Relaxed point defects in SrSc2O4 (Cmcm)

Each is one defect in a periodic cell, named by the atoms that it adds and removes. Nearby atoms may have rearranged, and its site needn't be the most stable one. Unless it was free, the lattice is the bulk crystal's, which may come from another functional.

O in place of one Sr atom (O41Sc20Sr9, charge -1, atomic moments summing to 0.9 μB), loosely relaxed in r2SCAN:
70
Lattice="-7.9484 -5.2233 0 7.9484 -5.2233 0 0 0 10.5999" pbc="T T T"
O 4.86 -5.197 0.001
Sc -1.523 -1.398 0.617
Sc 1.576 -1.388 0.672
Sc -3.18 -6.579 0.75
Sc 3.223 -6.596 0.759
Sc 0.021 -6.704 0.855
O -1.624 -7.885 1.072
O 1.659 -7.899 1.074
O -3.17 -2.724 1.077
O 0.009 -2.735 1.068
O 3.209 -2.712 1.099
O 7.257 -5.37 2.291
O -6.368 -6.062 2.647
O -3.236 -5.802 2.649
O 0.015 -5.766 2.649
Sr -5.01 -4.043 2.648
Sr 1.655 -3.971 2.647
Sr 5.024 -4.011 2.649
O 6.21 -6.263 2.698
O 3.276 -5.797 2.654
Sr -1.634 -3.965 2.659
O -1.635 -7.889 4.223
O 1.657 -7.887 4.215
O -3.157 -2.705 4.236
O -0.007 -2.72 4.249
O 3.199 -2.714 4.207
Sc 0.01 -6.704 4.435
Sc -3.189 -6.578 4.543
Sc 3.217 -6.587 4.545
Sc 1.572 -1.397 4.622
Sc -1.552 -1.422 4.785
O -4.807 -5.188 5.305
O -1.605 -5.182 5.314
O 1.631 -5.18 5.31
O 4.842 -5.196 5.33
O 0.002 -0.044 5.454
Sc -1.575 -8.982 6.048
Sc 1.594 -8.993 6.034
Sc 0.03 -3.879 6.047
Sc -3.194 -3.808 6.063
Sc 3.202 -3.785 6.056
O 0.013 -7.662 6.386
O 3.209 -7.656 6.425
O -3.186 -7.65 6.426
O 1.607 -2.48 6.433
O -1.581 -2.49 6.484
O -6.309 -4.484 7.928
O 6.355 -4.493 7.946
Sr -4.761 -6.369 7.956
Sr -1.58 -6.379 7.955
Sr 1.614 -6.389 7.951
Sr 4.785 -6.355 7.966
O -3.175 -4.55 7.953
O 0.021 -4.567 7.952
O 3.2 -4.539 7.956
Sr 0.034 -1.115 7.96
O -3.178 -7.658 9.474
O 0.02 -7.66 9.505
O 3.221 -7.649 9.474
O -1.566 -2.47 9.462
O 1.615 -2.488 9.472
Sc 1.599 -9.002 9.84
Sc -1.558 -8.991 9.851
Sc 0.026 -3.865 9.866
Sc -3.172 -3.792 9.855
Sc 3.206 -3.785 9.861
O -7.882 -5.265 10.333
O -4.798 -5.191 10.588
O -1.597 -5.183 10.585
O 1.637 -5.184 10.598

O in place of one Sr atom (O41Sc20Sr9, charge -3, atomic moments summing to 0.8 μB), loosely relaxed in r2SCAN:
70
Lattice="-7.9484 -5.2233 0 7.9484 -5.2233 0 0 0 10.5999" pbc="T T T"
Sc -3.231 -6.585 0.728
Sc 3.24 -6.585 0.728
Sc -1.545 -1.407 0.732
Sc 1.554 -1.406 0.732
O -1.783 -7.948 1.023
O 1.791 -7.948 1.024
Sc 0.004 -6.985 1.077
O 0.005 -2.79 1.074
O -3.178 -2.741 1.072
O 3.186 -2.741 1.072
O 0.003 -8.36 2.646
O -6.328 -6.107 2.648
O 6.338 -6.106 2.647
O -3.219 -5.834 2.647
O 3.228 -5.835 2.647
O 0.004 -5.702 2.647
Sr -5.024 -4.103 2.647
Sr 5.034 -4.103 2.648
Sr -1.658 -3.976 2.648
Sr 1.667 -3.977 2.649
Sc 0.004 -6.986 4.215
O 0.004 -2.79 4.221
O -3.179 -2.74 4.222
O 3.187 -2.74 4.222
O -1.783 -7.948 4.271
O 1.791 -7.948 4.271
Sc -3.231 -6.584 4.567
Sc 3.239 -6.584 4.567
Sc -1.545 -1.406 4.563
Sc 1.555 -1.407 4.563
O -4.832 -5.225 5.321
O -1.682 -5.182 5.328
O 1.69 -5.182 5.329
O 4.84 -5.226 5.321
O 0.004 -0.052 5.419
Sc 0.004 -3.926 6
Sc -1.601 -9.035 6.053
Sc 1.61 -9.035 6.053
Sc -3.155 -3.799 6.053
Sc 3.163 -3.799 6.053
O 0.005 -7.718 6.329
O -1.571 -2.504 6.429
O 1.58 -2.504 6.43
O -3.207 -7.671 6.463
O 3.216 -7.671 6.462
Sr -4.787 -6.387 7.947
Sr -1.587 -6.41 7.947
Sr 1.595 -6.41 7.947
Sr 4.795 -6.387 7.948
O -3.187 -4.584 7.947
O 0.004 -4.597 7.947
O 3.196 -4.584 7.947
O -6.354 -4.537 7.947
O 6.362 -4.537 7.947
Sr 0.004 -1.204 7.947
O -3.207 -7.672 9.431
O 3.215 -7.672 9.431
O -1.57 -2.505 9.465
O 1.579 -2.504 9.465
O 0.005 -7.717 9.564
Sc -1.601 -9.033 9.84
Sc 1.61 -9.033 9.841
Sc -3.155 -3.798 9.841
Sc 3.164 -3.798 9.84
Sc 0.004 -3.927 9.894
O 0.004 -0.052 10.475
O -4.832 -5.225 10.573
O -1.682 -5.183 10.566
O 1.691 -5.182 10.567
O 4.841 -5.225 10.574

O in place of one Sr atom (O41Sc20Sr9, charge +1, atomic moments summing to 0.9 μB), loosely relaxed in r2SCAN:
70
Lattice="-7.9484 -5.2233 0 7.9484 -5.2233 0 0 0 10.5999" pbc="T T T"
Sc -1.558 -1.435 0.549
Sc 1.567 -1.434 0.549
Sc -3.198 -6.583 0.744
Sc 3.207 -6.584 0.743
Sc 0.003 -6.753 0.866
O -1.657 -7.913 1.081
O 1.664 -7.912 1.081
O -3.13 -2.682 1.107
O 0.005 -2.73 1.053
O 3.138 -2.683 1.107
O -6.743 -5.87 2.644
O 6.749 -5.875 2.644
O -3.289 -5.821 2.646
O 0.004 -5.807 2.646
O 3.298 -5.822 2.645
Sr -4.964 -4.003 2.645
Sr -1.624 -4.023 2.648
Sr 1.633 -4.024 2.649
Sr 4.972 -4.005 2.647
O 0.002 -10.305 2.72
O -1.653 -7.913 4.214
O 1.661 -7.912 4.214
O -3.132 -2.68 4.185
O 0.005 -2.718 4.237
O 3.141 -2.68 4.185
Sc 0.004 -6.743 4.428
Sc -3.195 -6.583 4.546
Sc 3.204 -6.583 4.547
Sc -1.563 -1.431 4.743
Sc 1.572 -1.431 4.743
O -4.819 -5.203 5.301
O -1.616 -5.19 5.294
O 1.625 -5.191 5.294
O 4.827 -5.204 5.301
O 0.005 -0.066 5.485
Sc -1.582 -9.002 6.043
Sc 1.589 -9.002 6.042
Sc 0.004 -3.91 6.038
Sc -3.192 -3.815 6.05
Sc 3.2 -3.816 6.049
O -3.205 -7.671 6.409
O 0.004 -7.68 6.379
O 3.214 -7.671 6.409
O -1.585 -2.492 6.447
O 1.595 -2.492 6.447
Sr -4.76 -6.367 7.945
Sr -1.592 -6.408 7.948
Sr 1.601 -6.409 7.948
Sr 4.769 -6.368 7.946
O 0.005 -4.583 7.945
O -6.325 -4.494 7.947
O -3.174 -4.543 7.945
O 3.183 -4.543 7.945
O 6.333 -4.495 7.947
Sr 0.004 -1.115 7.949
O -1.584 -2.49 9.441
O 1.594 -2.489 9.442
O -3.205 -7.67 9.482
O 0.004 -7.678 9.516
O 3.214 -7.671 9.482
Sc -3.19 -3.813 9.84
Sc 3.201 -3.815 9.841
Sc -1.58 -9.002 9.854
Sc 1.589 -9 9.854
Sc 0.005 -3.912 9.856
O 0.004 -0.071 10.42
O -4.82 -5.202 10.588
O -1.62 -5.191 10.595
O 1.628 -5.191 10.596
O 4.828 -5.203 10.589

O in place of one Sc atom (O41Sc19Sr10, charge +1, atomic moments summing to 1.7 μB), loosely relaxed in r2SCAN:
70
Lattice="-7.9484 -5.2233 0 7.9484 -5.2233 0 0 0 10.5999" pbc="T T T"
O -0.004 -10.432 0.022
O 4.852 -5.148 0.043
Sc 3.071 -6.611 0.724
Sc -3.206 -6.466 0.684
Sc -1.618 -1.399 0.738
Sc 1.584 -1.43 0.74
O 1.701 -8.13 1.103
O -0.003 -2.775 1.108
O -3.204 -2.703 1.099
O 3.221 -2.704 1.118
O -1.396 -7.753 1.222
O -0.268 -6.845 1.316
O -0.201 -6.15 2.49
Sr 0.059 -9.304 2.641
O -6.338 -5.913 2.648
O -3.132 -5.884 2.64
O 6.365 -5.874 2.649
Sr 1.581 -4.051 2.583
Sr 4.756 -4.063 2.649
Sr -1.622 -3.989 2.588
O 3.119 -5.878 2.653
Sr -4.749 -4.061 2.674
O -1.575 -7.99 4.2
O 1.559 -7.96 4.197
O -0.001 -2.777 4.16
O 3.186 -2.764 4.166
O -3.178 -2.738 4.167
Sc -3.182 -6.637 4.538
Sc 3.178 -6.63 4.544
Sc -1.577 -1.408 4.534
Sc 1.59 -1.428 4.531
Sc -0.011 -6.711 4.713
O -4.767 -5.225 5.278
O -1.559 -5.244 5.265
O 1.549 -5.243 5.26
O 4.771 -5.224 5.297
O 0.005 -0.004 5.294
Sc -1.611 -9.058 6.036
Sc -3.177 -3.81 6.022
Sc 0 -3.815 6.037
Sc 3.182 -3.808 6.032
Sc 1.616 -9.065 6.052
O -3.168 -7.695 6.402
O 3.173 -7.697 6.391
O -1.587 -2.48 6.386
O 1.598 -2.485 6.389
O -0.005 -7.704 6.462
Sr -4.761 -6.413 7.949
Sr 4.775 -6.4 7.912
O -6.376 -4.569 7.948
O -3.217 -4.529 7.903
O 3.241 -4.507 7.933
Sr -1.616 -6.327 7.986
Sr 1.639 -6.326 7.97
O 6.393 -4.556 7.962
O 0.005 -4.539 7.955
Sr 0.013 -1.254 7.973
O 0.047 -7.795 9.34
O 3.149 -7.657 9.467
O 1.602 -2.465 9.498
O -1.581 -2.432 9.482
O -3.067 -7.684 9.557
Sc -1.592 -9.115 9.811
Sc -3.152 -3.734 9.807
Sc 1.67 -9.098 9.871
Sc 0.009 -3.915 9.913
Sc 3.194 -3.781 9.87
O -1.772 -5.085 10.521
O -4.777 -5.232 10.568
O 1.759 -5.109 10.557

O in place of one Sc atom (O41Sc19Sr10, charge -1), loosely relaxed in r2SCAN:
70
Lattice="-7.9484 -5.2233 0 7.9484 -5.2233 0 0 0 10.5999" pbc="T T T"
O 0.014 -10.425 0
O 4.878 -5.127 0.035
Sc 3.019 -6.678 0.744
Sc -3.165 -6.483 0.683
Sc -1.63 -1.352 0.701
Sc 1.614 -1.405 0.709
O 1.849 -8.224 1.111
O 0.007 -2.762 1.089
O -3.183 -2.688 1.089
O 3.213 -2.712 1.114
O -1.567 -7.814 1.274
O -0.281 -6.978 1.511
Sr 0.074 -9.24 2.564
O -0.265 -6.03 2.613
O -6.345 -5.915 2.641
O -3.15 -5.872 2.649
O 6.378 -5.87 2.642
Sr 1.563 -4.078 2.558
Sr 4.758 -4.062 2.636
Sr -1.625 -3.974 2.553
O 3.123 -5.877 2.665
Sr -4.736 -4.08 2.695
O -1.585 -7.997 4.203
O 1.569 -7.962 4.196
O -0.001 -2.779 4.152
O 3.181 -2.766 4.165
O -3.173 -2.73 4.171
Sc -3.173 -6.639 4.525
Sc 3.17 -6.63 4.541
Sc -1.572 -1.4 4.521
Sc 1.589 -1.428 4.514
Sc -0.013 -6.698 4.668
O -4.759 -5.23 5.269
O -1.569 -5.244 5.301
O 1.55 -5.241 5.275
O 4.768 -5.227 5.291
O 0.007 -0.019 5.286
Sc -3.174 -3.813 6.028
Sc -0.002 -3.819 6.035
Sc 3.183 -3.809 6.044
Sc -1.597 -9.064 6.054
Sc 1.604 -9.075 6.073
O -3.172 -7.701 6.399
O -0.006 -7.716 6.424
O 3.174 -7.7 6.392
O -1.582 -2.479 6.379
O 1.596 -2.488 6.383
Sr 4.772 -6.388 7.922
O -6.334 -4.617 7.912
O 6.37 -4.591 7.932
O -3.191 -4.528 7.898
O 3.215 -4.528 7.928
Sr -4.742 -6.407 7.971
Sr -1.574 -6.353 8.007
Sr 1.586 -6.368 8.003
O 0.007 -4.522 7.955
Sr 0.016 -1.234 7.967
O 0.024 -7.796 9.362
O 3.158 -7.619 9.441
O -3.088 -7.659 9.523
O 1.606 -2.47 9.491
O -1.584 -2.426 9.473
Sc -1.499 -9.001 9.781
Sc 1.576 -8.997 9.849
Sc -3.183 -3.737 9.812
Sc 0.014 -3.925 9.931
Sc 3.228 -3.806 9.88
O -4.754 -5.267 10.528
O -1.781 -5.055 10.532
O 1.764 -5.091 10.577

O in place of one Sc atom (O41Sc19Sr10, charge -3), loosely relaxed in r2SCAN:
70
Lattice="-7.9484 -5.2233 0 7.9484 -5.2233 0 0 0 10.5999" pbc="T T T"
Sc -2.962 -6.658 0.71
Sc 3.012 -6.666 0.701
Sc -1.633 -1.394 0.697
Sc 1.657 -1.391 0.697
O -1.792 -8.213 1.097
O 1.797 -8.191 1.098
O -3.189 -2.742 1.092
O 0.005 -2.731 1.075
O 3.209 -2.734 1.094
O -0.12 -5.685 1.574
Sr 0.004 -9.024 2.45
Sr 1.562 -4.079 2.525
O -6.382 -5.866 2.635
O 6.388 -5.873 2.639
Sr -4.734 -4.1 2.648
Sr -1.575 -4.039 2.582
O -3.114 -5.906 2.655
O 3.121 -5.915 2.65
Sr 4.737 -4.103 2.65
O 0.009 -5.853 3.015
O -1.582 -7.986 4.224
O 1.584 -7.989 4.226
O 0.005 -2.766 4.169
O -3.176 -2.738 4.175
O 3.174 -2.748 4.166
Sc -3.163 -6.654 4.537
Sc 3.164 -6.657 4.54
Sc -1.567 -1.392 4.505
Sc 1.577 -1.403 4.494
Sc 0.004 -6.682 4.748
O -4.763 -5.233 5.262
O 4.767 -5.231 5.261
O 0.001 -0.035 5.316
O -1.599 -5.25 5.406
O 1.599 -5.255 5.404
Sc -3.174 -3.824 6.031
Sc 3.175 -3.826 6.033
Sc -1.596 -9.083 6.08
Sc 1.601 -9.089 6.08
Sc 0.003 -3.81 6.062
O -3.175 -7.713 6.398
O 3.175 -7.711 6.402
O -1.586 -2.481 6.386
O 1.593 -2.482 6.385
O 0.002 -7.761 6.478
O -6.344 -4.65 7.91
O 6.35 -4.653 7.906
O -3.234 -4.532 7.888
O 3.234 -4.534 7.894
Sr -4.751 -6.427 7.97
Sr -1.586 -6.35 8.007
Sr 1.591 -6.354 8.009
Sr 4.757 -6.427 7.968
O 0.008 -4.511 7.969
Sr 0.007 -1.259 8.005
O 0.004 -7.813 9.341
O -3.117 -7.67 9.435
O 3.129 -7.669 9.43
O -1.594 -2.48 9.486
O 1.61 -2.479 9.488
Sc -1.533 -9.012 9.828
Sc 1.541 -9.008 9.836
Sc -3.229 -3.812 9.832
Sc 3.239 -3.809 9.84
Sc 0.002 -3.992 9.991
O -1.804 -5.144 10.346
O 1.823 -5.136 10.408
O -4.781 -5.266 10.529
O 4.793 -5.278 10.521
O 0.006 -0.011 10.549

O in place of one Sc atom (O41Sc19Sr10, charge -5), loosely relaxed in r2SCAN:
70
Lattice="-7.9484 -5.2233 0 7.9484 -5.2233 0 0 0 10.5999" pbc="T T T"
Sc -1.613 -1.397 0.646
Sc 3.022 -6.713 0.652
Sc 1.743 -1.449 0.702
O -0.025 -2.775 1.047
O -1.749 -8.511 1.092
O 1.777 -8.216 1.06
O 3.016 -2.924 1.149
O -3.19 -2.779 1.067
Sc -1.848 -6.578 1.163
O -0.264 -6.341 2.25
Sr 1.423 -4.355 2.341
Sr 0.024 -9.208 2.446
O 3.103 -6.005 2.631
O 6.309 -5.922 2.595
O -6.327 -5.846 2.584
Sr -4.711 -4.085 2.619
Sr 4.62 -4.106 2.642
O -3.038 -5.851 2.657
Sr -1.541 -3.866 2.725
O -1.705 -8.022 4.119
O 1.577 -7.977 4.133
O 0.104 -4.818 4.214
O 3.128 -2.765 4.174
O -3.175 -2.747 4.19
O -0.054 -2.447 4.152
Sc -0.09 -6.712 4.358
Sc 1.593 -1.403 4.458
Sc -1.62 -1.291 4.543
Sc 3.152 -6.65 4.592
Sc -3.24 -6.643 4.569
O -4.847 -5.216 5.221
O -0.037 -10.368 5.27
O 4.804 -5.195 5.258
O -1.95 -5.337 5.505
O 1.987 -5.375 5.639
Sc 0.009 -3.816 5.893
Sc 1.54 -9.055 6.011
Sc -1.609 -9.02 6.024
Sc -3.207 -3.84 6.056
Sc 3.18 -3.841 6.083
O -0.041 -7.666 6.318
O 3.141 -7.767 6.406
O -3.179 -7.703 6.415
O -1.615 -2.484 6.369
O 1.58 -2.475 6.36
O 6.345 -4.68 7.832
O -6.399 -4.625 7.849
Sr 1.583 -6.351 7.942
Sr -1.607 -6.347 7.942
O 0 -4.523 7.868
Sr -0.003 -1.262 7.917
Sr 4.732 -6.452 7.963
Sr -4.766 -6.422 8.01
O -3.249 -4.539 7.954
O 3.245 -4.529 7.975
O -0.067 -7.799 9.332
O -3.104 -7.723 9.424
O 3.128 -7.706 9.409
O -1.603 -2.48 9.435
O 1.607 -2.478 9.445
Sc -1.594 -9.053 9.733
Sc 1.507 -9.047 9.811
Sc 0.023 -3.89 9.822
Sc -3.263 -3.911 9.88
Sc 3.271 -3.808 9.896
O -4.908 -5.216 10.413
O -1.615 -5.079 10.403
O 4.735 -5.347 10.468
O 1.728 -5.173 10.463
O -0.02 -0.066 10.493

O in place of one Sc atom (O41Sc19Sr10, charge -2, atomic moments summing to 0.9 μB), loosely relaxed in r2SCAN:
70
Lattice="-7.9484 -5.2233 0 7.9484 -5.2233 0 0 0 10.5999" pbc="T T T"
Sc -2.994 -6.659 0.716
Sc 3.001 -6.657 0.716
Sc -1.647 -1.376 0.663
Sc 1.65 -1.372 0.66
O -1.796 -8.21 1.101
O 1.794 -8.2 1.102
O -3.213 -2.71 1.084
O 0.002 -2.749 1.078
O 3.219 -2.707 1.084
O -0.025 -6.63 1.914
Sr 0.002 -9.165 2.454
Sr -1.634 -3.93 2.548
Sr 1.645 -3.921 2.549
O -6.361 -5.924 2.628
O 6.368 -5.923 2.629
Sr -4.748 -4.11 2.648
O -3.079 -5.885 2.652
O 3.09 -5.883 2.652
Sr 4.757 -4.11 2.655
O 0.018 -5.652 2.869
O -1.559 -7.966 4.192
O 1.565 -7.967 4.19
O 0.002 -2.76 4.163
O -3.183 -2.733 4.167
O 3.189 -2.732 4.17
Sc -3.156 -6.637 4.526
Sc 3.16 -6.637 4.524
Sc -1.576 -1.39 4.525
Sc 1.579 -1.39 4.526
Sc 0.002 -6.717 4.7
O -4.761 -5.222 5.259
O -1.576 -5.246 5.347
O 4.767 -5.22 5.259
O 0.004 -0.022 5.299
O 1.584 -5.247 5.351
Sc -3.171 -3.812 6.032
Sc 0.003 -3.816 6.037
Sc 3.175 -3.812 6.034
Sc -1.602 -9.074 6.07
Sc 1.607 -9.073 6.071
O -3.165 -7.702 6.393
O 3.172 -7.703 6.391
O -1.589 -2.479 6.383
O 1.595 -2.478 6.384
O 0.003 -7.728 6.452
O -6.345 -4.62 7.9
O 6.349 -4.621 7.898
O -3.206 -4.528 7.903
O 0.002 -4.512 7.95
O 3.209 -4.529 7.905
Sr -4.753 -6.41 7.967
Sr -1.579 -6.352 8.003
Sr 1.583 -6.353 8.001
Sr 4.758 -6.411 7.964
Sr 0.002 -1.232 7.977
O 0.001 -7.797 9.348
O -3.126 -7.662 9.433
O 3.131 -7.663 9.433
O -1.598 -2.47 9.47
O 1.602 -2.471 9.47
Sc -1.54 -8.998 9.832
Sc 1.542 -8.995 9.834
Sc 0.001 -3.932 9.943
Sc -3.22 -3.809 9.851
Sc 3.225 -3.809 9.851
O -4.767 -5.257 10.527
O 4.77 -5.26 10.525
O -1.748 -5.099 10.522
O 1.753 -5.096 10.527
O 0.002 -0.016 10.559

O in place of one Sc atom (O41Sc19Sr10, charge -4, atomic moments summing to 0.9 μB), loosely relaxed in r2SCAN:
70
Lattice="-7.9484 -5.2233 0 7.9484 -5.2233 0 0 0 10.5999" pbc="T T T"
Sc -1.628 -1.409 0.642
Sc 3.018 -6.709 0.652
Sc 1.735 -1.446 0.692
O -0.046 -2.777 1.039
O -1.702 -8.466 1.11
O 1.731 -8.186 1.067
O 3.017 -2.916 1.134
O -3.196 -2.799 1.066
Sc -1.871 -6.548 1.167
Sr 1.425 -4.307 2.305
O -0.37 -6.097 2.387
Sr 0.016 -9.257 2.473
O 3.097 -5.991 2.616
O -6.355 -5.886 2.595
O -3.113 -5.867 2.608
O 6.307 -5.938 2.598
Sr -4.747 -4.101 2.589
Sr 4.624 -4.106 2.609
Sr -1.584 -3.873 2.715
O -1.712 -8.023 4.103
O 1.538 -7.967 4.127
O -0.094 -2.571 4.15
O 3.132 -2.769 4.177
O -3.203 -2.744 4.173
Sc -0.123 -6.717 4.386
Sc 3.152 -6.677 4.533
Sc -3.247 -6.635 4.511
O 0.697 -4.91 4.454
Sc 1.564 -1.444 4.456
Sc -1.632 -1.303 4.534
O -0.04 -10.406 5.242
O -4.834 -5.233 5.206
O 4.799 -5.191 5.241
O -1.798 -5.248 5.281
O 2.074 -5.46 5.798
Sc 1.544 -9.06 6.009
Sc -1.612 -9.031 6.016
Sc -3.216 -3.853 6.022
Sc -0.046 -3.794 5.972
Sc 3.204 -3.794 6.093
O -0.052 -7.674 6.31
O 3.154 -7.794 6.385
O -3.167 -7.657 6.387
O -1.642 -2.476 6.372
O 1.556 -2.488 6.364
O 6.33 -4.659 7.829
O -6.404 -4.611 7.846
Sr 4.718 -6.444 7.945
O -3.225 -4.562 7.91
O -0.015 -4.535 7.872
Sr -0.016 -1.226 7.933
Sr -4.774 -6.41 8.011
Sr -1.604 -6.377 7.96
Sr 1.569 -6.373 8.017
O 3.249 -4.511 7.964
O -0.079 -7.803 9.335
O -3.11 -7.72 9.432
O 3.131 -7.716 9.415
O -1.615 -2.483 9.425
O 1.593 -2.476 9.442
Sc -1.608 -9.052 9.752
Sc 1.487 -9.047 9.824
Sc 0.004 -3.879 9.824
Sc -3.269 -3.911 9.859
Sc 3.259 -3.802 9.892
O -4.926 -5.206 10.41
O -1.625 -5.085 10.387
O 4.739 -5.331 10.484
O 1.725 -5.179 10.455
O -0.029 -0.072 10.493

Sr in place of one O atom (O39Sc20Sr11, charge +2), loosely relaxed in r2SCAN:
70
Lattice="-7.9484 -5.2233 0 7.9484 -5.2233 0 0 0 10.5999" pbc="T T T"
O 0 -10.431 0.04
O -4.757 -5.2 0.06
O 4.756 -5.2 0.06
Sc -3.185 -6.616 0.765
Sc 0 -6.613 0.788
Sc 3.186 -6.616 0.765
Sc -1.578 -1.419 0.78
Sc 1.579 -1.418 0.78
O -1.593 -7.967 1.137
O 1.594 -7.967 1.138
O -3.179 -2.731 1.123
O 0 -2.746 1.136
O 3.179 -2.731 1.123
Sr 0.001 -9.282 2.647
O -3.159 -5.889 2.643
O 3.161 -5.888 2.643
Sr -4.743 -4.06 2.625
Sr -1.59 -4.057 2.648
Sr 1.591 -4.056 2.647
Sr 4.744 -4.058 2.624
O -6.36 -5.882 2.662
O 0.001 -5.866 2.653
O 6.36 -5.881 2.662
O -1.604 -7.982 4.148
O 1.604 -7.981 4.151
O 0 -2.755 4.178
O -3.176 -2.734 4.182
O 3.177 -2.735 4.182
Sc -3.17 -6.617 4.516
Sc 0 -6.638 4.529
Sc 3.172 -6.618 4.514
Sc -1.576 -1.449 4.513
Sc 1.579 -1.448 4.514
O -4.703 -5.227 5.206
O 4.7 -5.224 5.21
O -0.002 -10.39 5.346
O -1.605 -5.201 5.298
O 1.605 -5.201 5.302
Sc -1.846 -9.14 5.812
Sc 1.851 -9.139 5.815
Sc -3.107 -3.791 6.023
Sc 0.002 -3.847 6.02
Sc 3.111 -3.793 6.02
O -3.158 -7.702 6.388
O 3.161 -7.703 6.387
O -1.582 -2.47 6.393
O 1.583 -2.47 6.393
Sr 0.001 -8.588 7.61
Sr -4.747 -6.466 7.964
Sr 4.746 -6.462 7.964
Sr -1.693 -6.176 8.004
Sr 1.693 -6.174 8.005
O -6.233 -4.647 7.974
O 6.237 -4.648 7.976
O -3.233 -4.468 7.951
O -0.001 -4.466 7.964
O 3.232 -4.466 7.951
Sr 0 -1.327 7.967
O -3.16 -7.691 9.519
O 3.161 -7.691 9.518
O -1.594 -2.471 9.519
O 1.594 -2.471 9.519
O 0 -7.627 9.56
Sc -3.166 -3.786 9.885
Sc 0 -3.812 9.91
Sc 3.166 -3.786 9.887
Sc -1.696 -9.079 10.009
Sc 1.697 -9.079 10.009
O -1.593 -5.206 10.598
O 1.593 -5.206 10.598

Sr in place of one O atom (O39Sc20Sr11, charge +4), loosely relaxed in r2SCAN:
70
Lattice="-7.9484 -5.2233 0 7.9484 -5.2233 0 0 0 10.5999" pbc="T T T"
O -1.509 -5.259 0.03
O -4.77 -5.225 0.02
O 4.772 -5.203 0.015
O -0.016 -0.011 0.004
Sc 0.083 -6.719 0.149
Sc -3.244 -6.626 0.683
Sc -1.613 -1.362 0.657
Sc 1.561 -1.414 0.708
Sc 3.138 -6.625 0.766
O -1.496 -7.895 1.091
O 1.452 -7.893 1.094
O -0.005 -2.754 1.087
O -3.251 -2.71 1.085
O 3.203 -2.737 1.108
Sr 0.018 -9.456 2.648
O -6.322 -5.981 2.649
O 6.321 -6.029 2.649
O -2.976 -5.826 2.65
O 2.998 -5.829 2.648
Sr -4.791 -4.103 2.649
Sr 4.775 -4.123 2.649
Sr 1.642 -3.834 2.649
Sr -1.705 -3.582 2.65
Sr -0.745 -6.354 2.652
O -1.497 -7.898 4.21
O 1.452 -7.894 4.203
O -0.005 -2.753 4.21
O -3.251 -2.709 4.212
O 3.203 -2.738 4.191
Sc 3.136 -6.625 4.53
Sc -3.244 -6.626 4.615
Sc -1.614 -1.361 4.64
Sc 1.561 -1.413 4.59
Sc 0.082 -6.716 5.142
O -1.511 -5.259 5.272
O -4.769 -5.225 5.278
O 4.771 -5.202 5.282
O -0.017 -0.01 5.293
O 1.575 -5.25 5.377
Sc -1.65 -9.102 6.099
Sc 1.638 -9.127 6.1
Sc -3.205 -3.79 6.059
Sc -0.011 -3.786 6.075
Sc 3.168 -3.816 6.058
O -3.161 -7.693 6.391
O 3.135 -7.718 6.39
O -1.613 -2.481 6.413
O 1.593 -2.48 6.407
O 0.007 -7.829 6.635
Sr 4.744 -6.441 7.948
O -6.333 -4.644 7.948
O -0.013 -4.604 7.948
O -3.219 -4.533 7.948
O 3.225 -4.513 7.949
Sr -0.009 -1.201 7.948
Sr -4.766 -6.453 7.95
Sr -1.663 -6.354 7.951
Sr 1.677 -6.346 7.95
O 6.317 -4.622 7.95
O 0.008 -7.831 9.257
O -3.162 -7.694 9.507
O 3.137 -7.72 9.507
O -1.613 -2.482 9.485
O 1.592 -2.481 9.491
Sc -1.647 -9.098 9.801
Sc 1.637 -9.126 9.797
Sc -3.205 -3.792 9.837
Sc -0.011 -3.789 9.821
Sc 3.167 -3.815 9.84
O 1.576 -5.25 10.522

Sr in place of one O atom (O39Sc20Sr11, charge +3, atomic moments summing to 0.5 μB), relaxed in r2SCAN:
70
Lattice="-7.9484 -5.2233 0 7.9484 -5.2233 0 0 0 10.5999" pbc="T T T"
O 0 -10.431 0.022
O -4.768 -5.195 0.048
O 4.768 -5.195 0.047
Sc -3.185 -6.617 0.768
Sc 0.001 -6.628 0.75
Sc 3.186 -6.617 0.769
Sc -1.577 -1.407 0.775
Sc 1.577 -1.406 0.775
O -1.58 -7.968 1.126
O 1.581 -7.968 1.126
O -3.181 -2.729 1.125
O 0 -2.736 1.136
O 3.181 -2.729 1.125
O 0.001 -5.876 2.631
Sr -4.743 -4.066 2.616
Sr -1.597 -4.059 2.624
Sr 1.597 -4.058 2.623
Sr 4.744 -4.065 2.616
Sr 0.001 -9.276 2.672
O -6.356 -5.875 2.669
O -3.149 -5.912 2.661
O 3.151 -5.912 2.661
O 6.357 -5.874 2.669
O 0 -2.769 4.171
O 3.182 -2.75 4.186
O -3.181 -2.75 4.186
O -1.533 -8.002 4.27
O 1.533 -8.001 4.273
Sc -3.148 -6.642 4.538
Sc 0 -6.562 4.485
Sc 3.149 -6.642 4.537
Sc -1.576 -1.481 4.491
Sc 1.577 -1.481 4.491
O -4.65 -5.272 5.227
O 4.648 -5.271 5.229
O -1.589 -5.202 5.301
O 1.59 -5.203 5.304
O -0.002 -10.363 5.368
Sc -5.996 -4.031 5.841
Sc 5.999 -4.032 5.838
Sc -3.07 -3.784 6.033
Sc 0.001 -3.839 6.04
Sc 3.073 -3.785 6.032
O -3.159 -7.731 6.402
O 3.162 -7.732 6.401
O -1.573 -2.455 6.397
O 1.574 -2.456 6.397
Sr 0 -8.437 7.407
O -6.302 -4.589 7.924
O 6.304 -4.59 7.925
Sr -4.761 -6.457 7.984
Sr 4.761 -6.455 7.984
O -3.256 -4.457 7.953
O 0 -4.466 7.972
O 3.255 -4.455 7.953
Sr 0 -1.281 7.97
Sr -1.717 -6.14 8.06
Sr 1.716 -6.139 8.061
O -3.157 -7.683 9.52
O 0.001 -7.684 9.486
O 3.158 -7.683 9.52
O -1.597 -2.462 9.518
O 1.597 -2.462 9.519
Sc -3.18 -3.774 9.894
Sc 0 -3.789 9.911
Sc 3.18 -3.774 9.895
Sc -1.671 -9.069 9.979
Sc 1.671 -9.068 9.979
O -1.593 -5.213 10.584
O 1.593 -5.213 10.585
